Relaxed point defects in Lu3Hf2N4 (R-3m)

Each is one defect in a periodic cell, named by the atoms that it adds and removes. Nearby atoms may have rearranged, and its site needn't be the most stable one. Unless it was free, the lattice is the bulk crystal's, which may come from another functional.

O in place of one N atom (Hf18Lu27N35O), relaxed in r2SCAN:
81
Lattice="-3.2849 3.7931 13.424 -8.2123 -4.7414 13.424 -1.6425 -0.9483 26.848" pbc="T T T"
Lu -1.643 -0.949 2.738
Hf -3.285 -1.897 5.4
Hf -1.645 0.947 5.4
N -3.282 -1.895 9.288
N -1.634 0.943 9.287
Lu -1.668 -0.963 10.658
N -4.928 -2.845 12.044
N -3.27 0.001 12.045
Lu -8.211 -4.741 13.423
Lu -6.569 -1.897 13.424
Lu -3.286 -1.897 13.424
Lu -4.927 0.947 13.422
Lu -1.668 0.963 13.453
N -6.57 -3.793 14.803
N -4.927 -0.947 14.802
N -1.634 -0.943 14.79
N -3.277 1.893 14.792
Lu -8.209 -2.847 16.167
Lu -4.929 -2.846 16.155
Lu -6.567 -0.002 16.165
Lu -3.289 -0.001 16.163
N -8.213 -4.742 17.575
N -6.57 -1.894 17.575
N -3.282 -1.895 17.574
N -4.927 0.949 17.568
Hf -6.568 -3.792 18.828
Hf -4.928 -0.951 18.817
Hf -8.212 -0.949 18.827
Hf -1.645 -0.95 18.815
Hf -3.288 1.895 18.824
Hf -6.567 -1.895 21.445
Hf -4.926 0.947 21.441
Hf -8.211 -4.741 21.456
Hf -3.283 -1.896 21.453
N -6.58 -3.799 22.712
N -8.213 -0.954 22.713
N -4.928 -0.951 22.689
N -1.645 -0.95 22.689
N -3.286 1.907 22.711
Lu -8.212 -2.815 24.084
Lu -4.929 -2.846 24.112
Lu -6.57 0.001 24.111
Lu -3.285 0.003 24.111
O -8.213 -4.742 25.474
N -9.848 -1.911 25.469
N -6.577 -1.911 25.47
N -3.285 -1.897 25.467
N -4.919 0.961 25.469
Lu -8.212 -0.947 26.848
Lu -4.928 -0.948 26.846
Lu -6.544 -3.778 26.877
Lu -3.285 1.867 26.877
N -8.212 -2.854 28.215
N -4.934 -2.849 28.216
N -6.569 0 28.226
N -3.284 0.008 28.216
Lu -8.212 -4.741 29.587
Lu -9.855 -1.893 29.591
Lu -6.571 -1.893 29.589
Lu -4.93 0.946 29.587
N -9.853 -3.794 31.001
N -6.569 -3.792 31.008
N -8.21 -0.95 30.999
N -4.926 -0.948 30.992
Hf -6.572 0.001 32.241
Hf -8.213 -2.845 32.251
Hf -9.854 -3.795 34.868
Hf -6.569 -3.793 34.884
Hf -8.21 -0.946 34.869
Hf -4.928 -0.946 34.865
N -8.217 -2.843 36.137
N -6.572 0.001 36.113
Lu -8.211 -4.741 37.536
Lu -9.829 -1.911 37.508
Lu -6.569 -1.897 37.535
Lu -4.925 0.947 37.535
N -9.864 -3.78 38.893
N -8.228 -0.947 38.894
N -9.862 -1.892 41.639
N -11.497 -2.843 44.425
Hf -11.498 -2.844 48.292
